Relaxed structures from a DFT study of a regular Hf-O bond near the interface of amorphous HfO2 on amorphous In2O3

They can include metastable forms and reference structures, such as a clean host or a free molecule. Learned potentials proposed many of the starting structures, and made any amorphous part.

A reaction's end (H2Hf40In52O158), relaxed in r2SCAN:
252
Lattice="11 0 0 0 11 0 0 0 26.2338" pbc="T T T"
O 10.878 9.502 0.022
Hf 7.71 8.157 0.219
Hf 5.606 5.471 0.337
O 9.515 7.162 0.273
O 5.828 9.474 0.27
O 10.98 4.587 0.426
O 3.91 6.442 0.523
In 9.822 0.241 0.626
O 1.065 0.835 0.572
In 1.81 5.703 0.565
O 7.718 0.888 0.745
O 2.714 3.688 0.995
O 2.793 9.675 1.122
In 5.719 0.346 1.399
In 0.759 2.917 1.421
In 4.315 8.284 1.408
O 3.771 1.277 1.599
O 6.525 7.18 1.652
O 8.667 9.362 1.667
O 9.906 1.987 1.881
In 10.724 8.33 1.904
In 7.926 2.86 2.047
O 5.576 4.606 2.117
O 1.513 7.246 2.078
In 2.124 0.148 2.457
O 6.091 2.022 2.64
In 4.18 3.07 2.702
O 1.018 4.75 2.896
O 8.237 4.691 3.098
O 0.209 10.174 3.087
O 5.639 10.154 3.223
O 1.37 1.947 3.289
In 7.505 9.162 3.339
O 4.271 7.479 3.385
In 6.473 5.945 3.463
In 10.157 5.331 3.612
O 9.989 7.445 3.719
In 2.364 6.426 3.781
In 10.293 1.395 3.904
O 8.255 1.944 4.063
O 3.494 4.51 4.18
In 6.343 0.925 4.545
O 7.14 7.576 4.523
O 2.704 10.533 4.484
O 4.336 1.99 4.635
O 10.42 3.401 4.734
In 1.565 3.595 4.666
In 4.259 9.024 4.843
O 7.908 10.402 4.949
In 0.824 9.583 5.065
O 2.26 8.022 5.276
In 8.293 3.577 5.442
O 6.403 5.001 5.406
O 1.25 5.578 5.556
In 8.952 7.504 5.647
O 10.717 0.441 5.687
O 9.235 5.478 5.679
In 4.793 3.698 5.81
In 3.211 0.85 6.111
O 5.131 10.683 6.135
O 6.69 2.386 6.165
O 1.832 2.521 6.425
O 10.379 8.852 6.471
O 4.642 7.894 6.631
In 9.007 10.52 6.669
In 10.751 4.901 7.021
In 2.626 6.687 6.977
In 6.029 6.307 7.134
O 4.186 5.173 7.24
O 7.595 7.866 7.205
O 4.223 2.307 7.448
O 9.634 3.05 7.381
In 0.334 1.541 7.52
O 1.889 10.828 7.535
In 6.022 1.311 7.784
In 5.762 9.281 7.867
O 1.586 4.961 8.102
O 7.422 10.726 8.08
O 10.097 6.424 8.329
O 10.143 0.046 8.4
In 2.977 3.553 8.55
O 7.298 5.119 8.554
O 1.705 7.635 8.561
In 0.358 9.19 8.567
O 4.711 10.899 8.926
In 8.272 7.105 9.096
O 5.945 7.596 9.126
O 1.531 2.079 9.333
In 8.715 3.412 9.291
In 2.666 0.243 9.532
O 6.652 2.358 9.501
In 0.733 5.978 9.702
O 9.546 8.829 9.719
O 10.504 4.227 9.91
In 8.632 10.747 10.03
In 6.062 4.466 10.137
O 4.086 4.104 10.185
O 1.361 9.898 10.382
O 9.322 1.715 10.609
In 5.585 0.83 10.714
O 6.647 9.996 10.822
In 0.386 2.766 11.08
O 7.864 4.202 11.221
O 7.931 7.209 11.192
In 5.657 7.944 11.17
O 3.623 1.028 11.254
O 3.555 7.37 11.275
O 0.447 7.091 11.404
O 1.712 4.673 11.452
O 5.76 5.841 11.755
In 9.674 8.214 11.8
In 3.675 5.362 11.946
In 1.958 8.553 11.853
O 8.883 10.202 12.2
O 6.609 1.304 12.419
In 8.309 2.531 12.371
In 7.733 5.714 12.744
O 1.091 1.663 12.781
O 10.232 3.628 12.808
In 3.137 2.135 12.946
In 0.306 5.413 12.882
O 4.42 3.693 13.136
O 5.588 8.806 13.134
In 6.943 10.38 13.121
O 0.156 8.972 13.236
O 9.585 6.657 13.393
H 7.282 8.055 13.536
O 2.978 9.023 13.591
H 7.996 8.116 13.738
In 10.16 10.728 13.758
O 9.264 1.583 13.999
O 7.215 3.514 14.067
O 4.074 6.076 14.215
O 1.533 4.031 14.265
O 1.006 6.512 14.543
O 3.702 0.959 14.559
Hf 0.161 2.631 14.567
O 6.85 5.964 14.616
Hf 4.441 8.12 14.749
Hf 5.419 4.351 14.792
In 2.199 10.456 14.813
Hf 10.544 7.807 15.027
O 9.061 9.319 14.998
O 6.956 0.346 15.112
O 0.49 0.554 15.158
Hf 2.478 5.492 15.522
Hf 7.946 2.284 15.562
O 9.689 3.673 15.602
O 6.131 8.378 15.807
O 1.06 8.875 15.778
O 3.608 3.85 15.93
O 3.81 9.773 16.083
Hf 4.931 0.656 16.184
O 5.913 2.636 16.201
O 9.324 6.543 16.261
O 3.285 7.229 16.33
Hf 7.187 6.88 16.445
O 9.153 1 16.58
O 0.923 2.471 16.574
Hf 8.187 10.21 16.634
O 5.697 5.415 16.702
Hf 9.416 4.739 17.264
O 10.18 9.867 17.346
O 8.018 3.289 17.439
O 1.728 5.093 17.36
Hf 2.269 8.598 17.38
O 6.211 10.682 17.432
Hf 0.089 0.769 17.47
O 3.699 1.234 17.619
Hf 2.559 3.138 17.637
O 7.979 8.43 17.731
O 1.665 10.51 17.844
Hf 6.235 4.05 17.997
O 0.662 7.523 18.128
O 7.669 5.665 18.235
O 4.398 3.498 18.554
O 10.607 4.475 18.788
Hf 10.022 8.634 18.914
O 8.31 10.553 18.877
O 1.493 1.703 18.974
O 10.072 1.593 19.085
Hf 6.512 9.725 19.145
O 3.196 9.066 19.205
O 5.852 7.851 19.343
Hf 2.938 0.196 19.377
Hf 1.206 5.85 19.354
O 2.12 3.924 19.633
O 3.144 6.28 19.585
O 9.034 7.221 19.946
O 4.961 10.805 19.904
Hf 0.232 2.964 20.148
O 6.141 4.504 20.079
Hf 7.149 6.43 20.213
O 10.462 9.964 20.324
Hf 8.907 0.654 20.463
Hf 4.084 3.711 20.521
Hf 4.021 7.687 20.51
O 7.184 1.844 20.637
O 0.47 7.502 20.608
O 3.658 1.752 20.804
O 7.119 10.255 21.116
O 0.287 4.962 21.177
O 1.934 10.773 21.208
O 8.426 5.165 21.316
O 9.57 2.538 21.372
O 5.483 6.689 21.505
Hf 5.614 0.818 21.567
Hf 9.889 6.567 21.848
Hf 0.853 9.137 21.764
Hf 7.443 3.529 21.861
O 1.085 2.506 22
O 3.187 4.751 21.988
O 7.796 7.622 22.026
O 2.777 8.086 22.038
O 5.36 2.897 22.171
O 9.283 0.167 22.415
O 10.01 8.556 22.663
O 4.247 10.942 22.739
Hf 2.463 1.091 22.823
Hf 8.035 9.583 22.901
Hf 1.312 4.478 23.019
O 6.454 4.817 23.218
O 0.668 6.503 23.186
Hf 10.222 1.82 23.302
Hf 6.466 6.835 23.384
O 6.767 0.36 23.55
O 8.2 2.816 23.546
Hf 4.433 4.416 23.621
O 6.156 8.861 23.667
O 0.798 0.614 23.803
O 2.991 2.838 23.823
O 1.164 9.06 23.837
O 9.236 6.3 23.911
O 10.753 3.691 24.013
O 4.542 6.461 23.95
Hf 2.619 7.327 24.008
O 2.488 5.244 24.518
Hf 5.02 10.326 24.549
Hf 10.47 7.893 24.697
O 8.584 9.043 24.821
O 3.125 0.445 24.869
O 3.526 8.924 24.925
O 9.358 1.166 25.043
Hf 7.42 1.792 25.117
In 9.395 4.769 25.346
O 6.888 6.577 25.417
O 4.981 3.891 25.509
O 5.471 1.144 25.606
O 1.276 7.38 25.612
Hf 1.789 10.098 25.579
In 3.539 2.253 25.882
O 7.811 3.641 26.213

A reaction's end (H2Hf40In52O158), relaxed in r2SCAN:
252
Lattice="11 0 0 0 11 0 0 0 26.2338" pbc="T T T"
O 10.891 9.505 0.008
Hf 7.715 8.164 0.211
Hf 5.568 5.5 0.317
O 9.523 7.184 0.282
O 5.834 9.486 0.252
O 10.976 4.58 0.399
O 3.881 6.467 0.535
In 9.836 0.239 0.628
O 1.073 0.845 0.556
In 1.796 5.705 0.572
O 7.73 0.877 0.741
O 2.712 3.69 0.99
O 2.797 9.684 1.11
In 5.725 0.354 1.388
In 0.756 2.919 1.406
In 4.328 8.305 1.42
O 3.777 1.283 1.591
O 6.494 7.217 1.651
O 8.662 9.366 1.672
O 9.903 1.99 1.884
In 10.71 8.337 1.899
In 7.926 2.869 2.034
O 5.574 4.622 2.094
O 1.494 7.254 2.077
In 2.123 0.155 2.446
O 6.096 2.029 2.636
In 4.188 3.08 2.688
O 1.002 4.755 2.88
O 8.243 4.718 3.039
O 0.198 10.191 3.066
O 5.624 10.168 3.219
O 1.363 1.954 3.281
In 7.484 9.171 3.336
In 6.487 5.944 3.446
O 4.25 7.5 3.396
In 10.145 5.346 3.601
O 10 7.466 3.737
In 2.356 6.443 3.775
In 10.285 1.423 3.909
O 8.245 1.978 4.078
O 3.494 4.512 4.166
O 7.135 7.575 4.513
O 2.679 10.55 4.486
In 6.332 0.938 4.561
O 4.341 1.992 4.637
In 1.569 3.604 4.646
O 10.422 3.422 4.758
In 4.232 9.038 4.855
In 0.79 9.587 5.038
O 7.882 10.416 4.952
O 2.236 8.042 5.276
O 6.401 4.995 5.402
In 8.278 3.577 5.479
O 1.252 5.591 5.533
O 9.206 5.489 5.649
O 10.699 0.455 5.685
In 8.939 7.518 5.656
In 4.787 3.7 5.809
In 3.198 0.857 6.118
O 6.684 2.37 6.212
O 5.093 10.67 6.161
O 1.826 2.534 6.412
O 10.359 8.88 6.472
O 4.607 7.899 6.651
In 8.98 10.541 6.673
In 10.738 4.912 6.967
In 2.612 6.707 6.97
In 6.011 6.324 7.131
O 4.168 5.184 7.223
O 7.563 7.883 7.193
O 9.614 3.082 7.397
In 0.324 1.569 7.511
O 4.205 2.319 7.456
O 1.881 10.86 7.569
In 6.003 1.356 7.877
In 5.714 9.314 7.885
O 1.554 4.972 8.079
O 7.4 10.748 8.107
O 10.032 6.406 8.291
O 10.123 0.089 8.395
In 2.963 3.585 8.538
O 1.663 7.648 8.547
O 7.268 5.146 8.572
In 0.368 9.252 8.553
O 4.718 10.947 9.012
In 8.237 7.153 9.1
O 5.953 7.656 9.153
O 1.511 2.12 9.327
In 8.697 3.485 9.307
In 2.669 0.305 9.572
O 6.624 2.389 9.597
In 0.676 6.004 9.649
O 9.536 8.851 9.678
O 10.473 4.281 9.965
In 8.613 10.798 10.007
O 4.076 4.165 10.152
In 6.057 4.502 10.181
O 1.376 9.918 10.378
O 9.299 1.783 10.601
In 5.552 0.883 10.876
O 6.609 10.04 10.942
In 0.358 2.775 11.069
O 7.887 7.304 11.22
O 3.599 7.389 11.238
In 5.691 8.014 11.225
O 3.566 1.124 11.319
O 7.862 4.309 11.272
O 0.409 7.082 11.373
O 1.691 4.673 11.464
O 5.725 5.885 11.775
In 9.68 8.264 11.774
In 1.982 8.521 11.802
In 3.651 5.349 11.924
O 8.989 10.268 12.09
In 8.31 2.632 12.39
O 6.696 1.312 12.522
O 0.947 1.528 12.729
O 10.251 3.64 12.83
In 0.207 5.447 12.813
In 7.617 5.85 12.828
In 3.01 2.222 13.042
O 4.486 3.637 13.102
O 0.292 8.996 13.151
In 7.139 10.368 13.198
O 5.859 8.73 13.341
O 9.477 6.784 13.393
In 10.412 10.884 13.484
O 3.097 8.854 13.562
O 9.264 1.608 13.976
O 3.93 5.96 14.118
O 7.275 3.73 14.157
O 1.643 3.828 14.16
O 3.694 0.906 14.509
Hf 0.144 2.6 14.604
O 6.533 6.295 14.611
O 0.832 6.375 14.56
Hf 4.505 7.88 14.67
In 2.237 10.329 14.712
Hf 5.378 4.354 14.8
O 9.264 9.569 14.779
Hf 10.482 7.894 14.997
O 0.598 0.542 15.131
O 6.991 0.366 15.154
Hf 2.365 5.402 15.484
Hf 7.981 2.274 15.558
O 9.747 3.716 15.603
H 7.535 8.548 15.571
O 1.068 8.83 15.751
O 3.618 3.821 15.92
O 3.779 9.719 16.033
Hf 4.924 0.634 16.114
O 5.938 2.574 16.195
O 3.144 7.118 16.194
O 9.342 6.597 16.295
O 9.241 1.007 16.509
Hf 7.207 6.931 16.546
O 5.51 8.005 16.521
O 0.928 2.455 16.588
Hf 8.259 10.157 16.568
O 5.772 5.304 16.689
H 5.588 8.961 16.777
Hf 9.454 4.754 17.27
Hf 2.355 8.572 17.319
O 10.154 9.789 17.338
O 6.084 10.368 17.261
Hf 0.121 0.725 17.434
O 8.079 3.27 17.431
O 1.719 5.018 17.353
O 3.706 1.177 17.573
Hf 2.594 3.087 17.641
O 7.99 8.463 17.906
O 1.639 10.424 17.891
Hf 6.283 3.986 18.003
O 0.754 7.465 18.11
O 7.704 5.651 18.237
O 4.439 3.425 18.555
O 8.142 10.852 18.716
O 10.628 4.454 18.797
Hf 10.116 8.503 18.897
O 1.546 1.67 18.953
O 10.139 1.556 19.061
Hf 6.545 9.738 19.12
O 3.287 9.022 19.166
Hf 1.26 5.811 19.345
Hf 2.962 0.157 19.359
O 5.906 7.86 19.454
O 2.155 3.889 19.626
O 3.206 6.224 19.579
O 5.002 10.855 19.848
O 9.117 7.11 19.94
Hf 0.264 2.931 20.13
O 6.168 4.494 20.073
Hf 7.182 6.411 20.224
O 10.377 9.901 20.269
Hf 8.907 0.655 20.399
Hf 4.112 3.7 20.518
Hf 4.058 7.646 20.52
O 7.191 1.855 20.649
O 0.516 7.497 20.585
O 3.664 1.735 20.817
O 7.166 10.25 21.073
O 0.325 4.943 21.17
O 1.927 10.743 21.174
O 9.592 2.511 21.337
O 8.441 5.143 21.358
Hf 5.629 0.815 21.548
O 5.494 6.615 21.538
Hf 9.926 6.528 21.849
Hf 0.857 9.122 21.758
Hf 7.452 3.515 21.879
O 1.102 2.478 21.987
O 3.204 4.736 21.984
O 7.813 7.61 21.996
O 2.791 8.066 22.034
O 5.368 2.893 22.171
O 9.307 0.144 22.375
O 10.025 8.529 22.652
O 4.261 10.912 22.71
Hf 2.491 1.077 22.801
Hf 8.059 9.571 22.867
Hf 1.337 4.45 23.014
O 0.679 6.476 23.182
Hf 10.241 1.779 23.271
O 6.479 4.786 23.264
Hf 6.503 6.814 23.383
O 6.78 0.342 23.521
O 8.238 2.787 23.538
Hf 4.448 4.409 23.621
O 6.17 8.842 23.642
O 0.825 0.58 23.78
O 2.994 2.827 23.813
O 1.174 9.036 23.824
O 9.234 6.287 23.912
O 10.77 3.657 23.991
O 4.575 6.445 23.991
Hf 2.634 7.311 24.008
O 2.503 5.233 24.51
Hf 5.037 10.311 24.531
Hf 10.475 7.881 24.697
O 3.147 0.439 24.85
O 8.587 9.029 24.8
O 3.534 8.92 24.911
O 9.379 1.121 25.022
Hf 7.445 1.76 25.105
In 9.399 4.718 25.303
O 6.901 6.573 25.43
O 4.968 3.892 25.52
O 5.487 1.138 25.586
O 1.281 7.368 25.603
Hf 1.799 10.097 25.556
In 3.54 2.248 25.874
O 7.835 3.595 26.186

A reaction's end (H2Hf40In52O158), relaxed in r2SCAN:
252
Lattice="11 0 0 0 11 0 0 0 26.2338" pbc="T T T"
O 10.883 9.491 0.006
Hf 7.717 8.14 0.21
Hf 5.562 5.494 0.316
O 9.525 7.154 0.266
O 5.837 9.473 0.252
O 10.984 4.574 0.398
O 3.876 6.463 0.526
In 9.837 0.233 0.631
O 1.064 0.837 0.561
In 1.797 5.7 0.583
O 7.732 0.867 0.74
O 2.716 3.683 0.986
O 2.79 9.682 1.11
In 5.727 0.348 1.385
In 0.758 2.911 1.405
In 4.317 8.3 1.418
O 3.779 1.277 1.589
O 6.485 7.198 1.636
O 8.661 9.339 1.666
O 9.899 1.988 1.887
In 10.718 8.328 1.894
In 7.925 2.873 2.034
O 5.574 4.615 2.093
O 1.507 7.256 2.08
In 2.119 0.154 2.446
O 6.097 2.024 2.631
In 4.186 3.076 2.689
O 1.007 4.758 2.881
O 8.25 4.736 3.009
O 0.193 10.19 3.056
O 5.617 10.171 3.221
O 1.364 1.956 3.281
In 7.481 9.185 3.333
In 6.492 5.943 3.443
O 4.251 7.507 3.397
In 10.147 5.342 3.604
O 10.035 7.464 3.745
In 2.357 6.446 3.786
In 10.28 1.433 3.913
O 8.241 2.006 4.085
O 3.495 4.517 4.162
O 7.16 7.577 4.497
O 2.667 10.56 4.497
In 6.33 0.954 4.563
O 4.337 2.001 4.641
In 1.571 3.608 4.648
O 10.425 3.426 4.76
In 4.226 9.051 4.854
O 7.888 10.44 4.932
In 0.778 9.582 5.025
O 2.233 8.048 5.282
O 6.407 5.008 5.404
In 8.283 3.585 5.506
O 1.267 5.591 5.55
O 10.703 0.465 5.687
O 9.218 5.49 5.656
In 8.954 7.52 5.652
In 4.786 3.716 5.809
In 3.189 0.87 6.13
O 6.676 2.387 6.215
O 5.083 10.69 6.163
O 1.821 2.549 6.421
O 10.361 8.892 6.468
O 4.612 7.918 6.643
In 8.982 10.544 6.662
In 10.753 4.931 6.99
In 2.614 6.731 6.989
In 6.013 6.338 7.141
O 4.169 5.201 7.217
O 7.575 7.891 7.186
O 9.622 3.103 7.416
In 0.313 1.588 7.519
O 4.198 2.337 7.464
O 1.876 10.896 7.616
In 5.991 1.364 7.873
In 5.713 9.332 7.886
O 1.558 5.015 8.117
O 7.393 10.762 8.068
O 10.073 6.452 8.277
O 10.114 0.102 8.394
In 2.961 3.611 8.546
O 7.283 5.153 8.581
O 1.688 7.695 8.575
In 0.39 9.293 8.582
O 4.699 10.957 9.021
In 8.273 7.166 9.078
O 5.935 7.644 9.118
O 1.475 2.175 9.338
In 8.695 3.486 9.331
In 2.654 0.378 9.608
O 6.628 2.392 9.59
In 0.685 6.061 9.687
O 9.577 8.85 9.691
O 10.438 4.364 9.986
In 8.617 10.793 9.994
O 4.048 4.259 10.144
In 6.041 4.495 10.169
O 1.374 9.98 10.453
O 9.325 1.796 10.626
O 6.697 10.027 10.836
In 5.586 0.855 10.865
In 0.351 2.874 11.082
O 3.609 1.34 11.249
O 7.919 7.293 11.179
In 5.691 7.976 11.173
H 4.137 9.902 11.236
O 7.836 4.253 11.29
O 3.558 7.387 11.272
O 0.446 7.125 11.435
O 1.67 4.693 11.538
O 5.745 5.884 11.749
In 9.684 8.257 11.81
In 1.977 8.557 11.865
In 3.656 5.396 11.96
H 4.116 9.869 11.987
O 9.045 10.279 12.062
In 8.288 2.581 12.425
O 6.724 1.198 12.517
O 0.958 1.577 12.731
In 7.678 5.841 12.746
O 10.23 3.667 12.873
In 0.226 5.492 12.936
In 3.025 2.27 13.045
O 4.47 3.706 13.119
O 5.834 8.67 13.196
In 7.203 10.256 13.209
O 0.21 9.03 13.283
In 10.509 10.988 13.313
O 9.504 6.777 13.402
O 3.104 9.04 13.573
O 9.274 1.558 14.012
O 7.224 3.514 14.164
O 1.615 3.911 14.222
O 3.991 6.079 14.176
O 3.664 0.996 14.566
Hf 0.125 2.648 14.606
O 6.721 6.039 14.583
O 0.79 6.428 14.727
Hf 4.535 8.082 14.726
O 8.747 9.281 14.677
Hf 5.407 4.333 14.803
In 2.25 10.427 14.838
O 6.903 0.354 15.137
O 0.507 0.541 15.133
Hf 10.446 8.024 15.122
Hf 2.437 5.508 15.523
Hf 7.942 2.215 15.603
O 9.695 3.645 15.646
O 1.202 8.822 15.724
O 3.6 3.859 15.931
O 6.175 8.43 15.862
O 3.871 9.757 16.081
Hf 4.933 0.625 16.18
O 5.907 2.611 16.242
O 9.247 6.543 16.268
O 3.346 7.184 16.34
Hf 7.16 6.842 16.448
Hf 8.09 10.079 16.475
O 9.141 0.842 16.584
O 0.897 2.443 16.604
O 5.707 5.368 16.711
O 10.061 9.398 16.899
Hf 9.407 4.745 17.285
Hf 0.09 0.757 17.397
O 1.739 5.061 17.367
Hf 2.275 8.521 17.391
O 8.045 3.24 17.462
O 6.256 10.729 17.47
O 3.666 1.175 17.611
Hf 2.576 3.126 17.643
O 7.855 8.377 17.759
O 1.538 10.42 17.864
Hf 6.248 3.992 17.998
O 0.663 7.49 18.137
O 7.662 5.62 18.244
O 4.408 3.441 18.552
O 10.614 4.451 18.79
Hf 9.917 8.622 18.8
O 8.485 10.386 18.814
O 10.089 1.554 19.036
O 1.506 1.671 18.953
Hf 6.577 9.677 19.112
O 3.178 9.042 19.204
Hf 2.933 0.154 19.364
Hf 1.214 5.826 19.371
O 5.848 7.837 19.37
O 2.138 3.893 19.633
O 3.155 6.271 19.569
O 9.076 7.182 19.898
O 4.973 10.725 19.899
Hf 0.248 2.923 20.129
O 6.146 4.463 20.079
Hf 7.158 6.397 20.209
O 10.511 9.887 20.239
Hf 8.949 0.592 20.424
Hf 4.101 3.663 20.521
Hf 4.038 7.667 20.512
O 7.215 1.788 20.589
O 0.53 7.404 20.661
O 3.675 1.698 20.781
O 7.191 10.229 21.052
O 0.296 4.901 21.185
O 1.941 10.741 21.204
O 9.592 2.477 21.339
O 8.439 5.125 21.29
Hf 5.633 0.767 21.529
O 5.493 6.642 21.51
Hf 0.861 9.088 21.726
Hf 7.46 3.477 21.827
Hf 9.913 6.521 21.835
O 1.1 2.456 21.989
O 3.207 4.714 21.979
O 7.812 7.586 21.985
O 5.384 2.842 22.145
O 2.802 8.05 22.052
O 9.338 0.107 22.369
O 10.024 8.513 22.636
O 4.268 10.913 22.723
Hf 2.483 1.052 22.814
Hf 8.055 9.545 22.876
Hf 1.329 4.434 23.02
O 6.475 4.768 23.2
O 0.65 6.441 23.219
Hf 10.243 1.77 23.281
Hf 6.511 6.787 23.378
O 6.796 0.306 23.511
O 8.222 2.758 23.507
Hf 4.452 4.389 23.613
O 6.17 8.817 23.635
O 0.826 0.58 23.817
O 3.004 2.811 23.809
O 1.168 9.021 23.818
O 9.205 6.271 23.89
O 10.764 3.639 24.001
O 4.585 6.422 23.982
Hf 2.639 7.298 24.014
O 2.512 5.218 24.503
Hf 5.041 10.293 24.532
Hf 10.481 7.859 24.682
O 8.589 9.003 24.794
O 3.151 0.421 24.861
O 3.536 8.905 24.914
O 9.373 1.103 25.016
Hf 7.446 1.753 25.097
In 9.402 4.732 25.312
O 6.904 6.546 25.422
O 4.984 3.879 25.51
O 5.494 1.124 25.575
O 1.285 7.362 25.607
Hf 1.79 10.084 25.55
In 3.547 2.238 25.871
O 7.849 3.579 26.174

A reaction's end (H2Hf40In52O158), relaxed in r2SCAN:
252
Lattice="11 0 0 0 11 0 0 0 26.2338" pbc="T T T"
O 10.887 9.49 0.008
Hf 7.721 8.137 0.209
O 5.843 9.476 0.248
Hf 5.534 5.508 0.3
O 9.528 7.157 0.276
O 10.97 4.578 0.405
O 3.853 6.476 0.538
In 9.836 0.224 0.636
O 1.071 0.84 0.552
In 1.783 5.702 0.612
O 7.734 0.86 0.743
O 2.715 3.683 0.986
O 2.795 9.688 1.109
In 5.728 0.352 1.379
In 0.758 2.906 1.384
In 4.321 8.31 1.421
O 3.784 1.281 1.585
O 6.47 7.217 1.637
O 8.661 9.344 1.664
O 9.901 1.99 1.873
In 10.715 8.339 1.895
In 7.925 2.874 2.022
O 5.567 4.627 2.077
O 1.504 7.28 2.09
In 2.122 0.163 2.436
O 6.097 2.033 2.623
In 4.186 3.087 2.678
O 1.012 4.779 2.865
O 8.241 4.736 3.005
O 0.188 10.209 3.049
O 5.609 10.176 3.213
O 1.367 1.969 3.267
In 7.471 9.186 3.323
In 6.482 5.95 3.432
O 4.251 7.512 3.4
In 10.141 5.352 3.578
O 10.022 7.471 3.734
In 2.357 6.464 3.786
In 10.285 1.444 3.897
O 8.245 2.008 4.075
O 3.498 4.529 4.156
O 7.151 7.58 4.489
O 2.671 10.575 4.483
In 6.328 0.964 4.55
O 4.338 2.012 4.63
In 1.572 3.622 4.628
O 10.428 3.441 4.739
In 4.223 9.063 4.844
O 7.874 10.443 4.926
In 0.782 9.605 5.018
O 2.228 8.068 5.278
O 6.402 5.019 5.395
In 8.283 3.597 5.484
O 1.274 5.604 5.539
O 9.215 5.501 5.634
In 8.947 7.529 5.64
O 10.702 0.482 5.672
In 4.782 3.729 5.8
In 3.19 0.885 6.115
O 6.68 2.397 6.2
O 5.087 10.7 6.153
O 1.823 2.57 6.406
O 10.355 8.908 6.451
O 4.604 7.925 6.631
In 8.978 10.564 6.641
In 10.753 4.946 6.961
In 2.616 6.739 6.978
In 6.011 6.353 7.124
O 4.17 5.211 7.224
O 7.564 7.91 7.166
O 4.196 2.353 7.448
O 9.624 3.127 7.402
In 0.318 1.614 7.504
O 1.873 10.907 7.578
In 5.992 1.386 7.861
In 5.705 9.345 7.866
O 1.552 5.021 8.103
O 7.394 10.78 8.077
O 10.049 6.447 8.259
O 10.116 0.131 8.358
In 2.957 3.623 8.536
In 0.371 9.291 8.533
O 7.271 5.172 8.576
O 1.675 7.697 8.552
O 4.695 10.976 8.996
In 8.255 7.192 9.066
O 5.935 7.67 9.107
O 1.488 2.178 9.337
In 8.697 3.539 9.316
In 2.646 0.363 9.579
O 6.608 2.413 9.58
O 9.551 8.871 9.626
In 0.668 6.071 9.665
In 8.635 10.855 9.936
O 10.445 4.379 10.002
O 4.036 4.203 10.172
In 6.025 4.509 10.16
O 1.339 9.984 10.379
O 9.311 1.864 10.591
In 5.545 0.874 10.843
O 6.602 10.029 10.896
In 0.343 2.872 11.089
O 7.914 7.348 11.169
In 5.653 8.033 11.168
O 3.567 1.157 11.326
O 7.822 4.312 11.288
O 3.553 7.453 11.258
O 0.42 7.139 11.403
O 1.668 4.723 11.537
O 5.712 5.927 11.713
In 9.691 8.32 11.764
In 1.947 8.609 11.812
O 9.06 10.348 11.925
In 3.64 5.42 11.954
In 8.288 2.645 12.421
O 6.713 1.282 12.456
O 0.941 1.602 12.748
In 7.644 5.913 12.72
O 10.219 3.714 12.886
In 0.217 5.531 12.913
In 3.016 2.254 13.049
O 4.446 3.712 13.127
In 7.2 10.35 13.1
O 5.875 8.659 13.248
O 0.251 9.047 13.22
O 9.476 6.849 13.406
In 10.389 10.937 13.416
O 3.099 9.084 13.506
O 9.248 1.597 13.99
O 3.901 6.111 14.128
O 7.199 3.461 14.199
O 1.601 3.922 14.24
O 8.924 9.684 14.46
O 3.626 0.983 14.587
Hf 0.112 2.65 14.588
O 6.728 6.017 14.569
O 0.771 6.432 14.715
Hf 4.357 8.079 14.676
H 6.576 8.37 14.746
Hf 5.427 4.305 14.815
In 2.195 10.425 14.803
O 6.859 0.319 15.1
Hf 10.352 7.967 15.106
O 0.497 0.573 15.158
Hf 2.398 5.48 15.523
H 8.405 7.992 15.496
Hf 7.923 2.134 15.614
O 9.65 3.519 15.688
O 6.243 8.431 15.679
O 1.156 8.825 15.707
O 3.6 3.866 15.947
O 3.839 9.714 16.051
Hf 4.923 0.604 16.166
O 5.872 2.565 16.239
O 3.333 7.176 16.323
O 9.402 6.279 16.395
Hf 8.092 9.954 16.392
Hf 7.37 6.751 16.477
O 9.132 0.733 16.578
O 0.883 2.476 16.626
O 5.776 5.326 16.694
O 9.989 9.216 16.878
Hf 0.084 0.784 17.388
Hf 9.427 4.545 17.381
O 1.743 5.053 17.39
Hf 2.244 8.532 17.368
O 6.255 10.642 17.418
O 7.996 3.093 17.521
O 3.651 1.135 17.609
Hf 2.584 3.116 17.656
O 7.723 8.303 17.773
O 1.479 10.405 17.88
Hf 6.242 3.948 18.002
O 0.702 7.48 18.171
O 7.704 5.53 18.273
O 4.412 3.394 18.567
Hf 9.954 8.586 18.834
O 8.511 10.307 18.817
O 10.664 4.405 18.87
O 10.082 1.553 19.032
O 1.512 1.657 18.962
Hf 6.583 9.653 19.099
O 3.168 9.022 19.197
Hf 2.931 0.134 19.369
Hf 1.238 5.806 19.391
O 5.834 7.833 19.429
O 3.183 6.227 19.609
O 2.158 3.871 19.653
O 9.072 7.168 19.902
O 4.978 10.723 19.877
O 6.136 4.452 20.088
Hf 0.276 2.887 20.165
Hf 7.15 6.378 20.22
O 10.534 9.875 20.254
Hf 8.954 0.56 20.417
Hf 4.106 3.655 20.535
Hf 4.037 7.652 20.531
O 7.227 1.77 20.59
O 0.523 7.387 20.673
O 3.678 1.679 20.793
O 7.193 10.218 21.049
O 0.318 4.882 21.224
O 1.951 10.721 21.218
O 9.609 2.444 21.348
O 8.442 5.106 21.294
Hf 5.635 0.75 21.517
O 5.487 6.611 21.54
Hf 0.868 9.07 21.744
Hf 7.466 3.455 21.832
Hf 9.918 6.498 21.847
O 1.115 2.434 22.021
O 3.21 4.693 22.002
O 7.812 7.566 21.985
O 5.393 2.822 22.15
O 2.8 8.026 22.074
O 9.342 0.084 22.364
O 10.026 8.493 22.642
O 4.283 10.887 22.718
Hf 2.502 1.031 22.823
Hf 8.055 9.528 22.875
Hf 1.336 4.416 23.046
O 6.487 4.742 23.214
O 0.64 6.425 23.249
Hf 10.254 1.741 23.286
Hf 6.529 6.763 23.389
O 6.806 0.283 23.515
O 8.234 2.737 23.507
Hf 4.463 4.372 23.622
O 6.176 8.793 23.642
O 0.839 0.55 23.825
O 3.014 2.795 23.824
O 1.169 9.001 23.829
O 9.189 6.255 23.893
O 10.769 3.608 24.02
O 4.606 6.397 24.032
Hf 2.647 7.28 24.039
O 2.518 5.206 24.52
Hf 5.051 10.278 24.532
Hf 10.483 7.844 24.69
O 8.592 8.991 24.793
O 3.165 0.406 24.858
O 3.541 8.893 24.921
O 9.376 1.071 25.013
Hf 7.452 1.732 25.093
In 9.398 4.708 25.303
O 6.919 6.531 25.437
O 4.985 3.868 25.523
Hf 1.792 10.079 25.546
O 5.499 1.117 25.569
O 1.286 7.355 25.622
In 3.549 2.229 25.873
O 7.859 3.553 26.165
